Monoclinic Fr2ZnCdSbAs from first principles

This crystal was derived from FrZnAs (P-6m2; itself a constructed crystal) by making a 1 + 1 superlattice of Zn and Cd (0001) planes (on the ordered crystal's own axes), then replacing 50% of the As by Sb in an ordered pattern.

How was it computed?
Our DFT code relaxed the cell in PBEsol, with our DFT code's soft PAW datasets, plane waves to 480 eV, Gaussian smearing of 0.02 eV. A copy was also relaxed with the hybrid HSE06 (our DFT code).

Computing times, on virtual CPUs of a shared AMD EPYC server
Method | k-points | One run
PBEsol (our DFT code) | 6×6×6 | 4.4 min on 2 CPUs
OFR2 (VASP) | 6×6×6 | not given
r2SCAN (our DFT code) | 6×6×6 | 2.8 min on 2 CPUs
HSE06 (our DFT code) | 4×4×4 | 2 min on 8 CPUs
LC-ωPBE (our DFT code) | 4×4×4 | 2.9 min on 8 CPUs
One run is the wall time to compute the 12-atom cell from scratch, at fixed geometry with those k-points, plus any analysis of its bands, orbitals and charges, which differs between methods. Semilocal runs correct the energies, forces and stresses of HSE06 (our DFT code) and LC-ωPBE (our DFT code) for a coarse k-mesh, and a single run's time leaves them out.

Spin-orbit coupling is left out of the properties listed below, though the crystal holds Sb. The HSE06 k-mesh is coarse, which can put its gap about 0.1 eV off.

Where are the atoms?
{"space_group": "Cm (No. 8)", "abc_angstrom": [25.119, 4.55, 7.893], "angles": [90, 108.25, 90], "sites": [["Cd", "2a", 0.1245, 0, 0.4736], ["Cd", "2a", 0.6258, 0, 0.9455], ["Zn", "2a", 0.3745, 0, 0.6928], ["Zn", "2a", 0.875, 0, 0.2237], ["Sb", "2a", 0.62, 0, 0.2842], ["As", "2a", 0.1314, 0, 0.8009], ["As", "2a", 0.8743, 0, 0.5402], ["Sb", "2a", 0.3756, 0, 0.0436], ["Fr", "2a", 0.9977, 0, 0.9859], ["Fr", "2a", 0.4979, 0, 0.5069], ["Fr", "2a", 0.251, 0, 0.2543], ["Fr", "2a", 0.7523, 0, 0.7484]]}

What does the calculation predict?
Band gap (eV): PBEsol gives 0.00, HSE06 gives 0.16
Formation energy (eV/atom): PBEsol gives −0.307, HSE06 gives −0.406
Volume per atom (Å³): PBEsol gives 35.69, HSE06 gives 37.45

It has no band gap in PBEsol.

What is known of its stability?
At 0 K, r2SCAN in our DFT code finds no imaginary vibration at the zone centre. Its PBEsol energy of mixing from Fr2ZnCdAs2 and Fr2ZnCdSb2 in the P-6m2 structure is +6 meV/atom.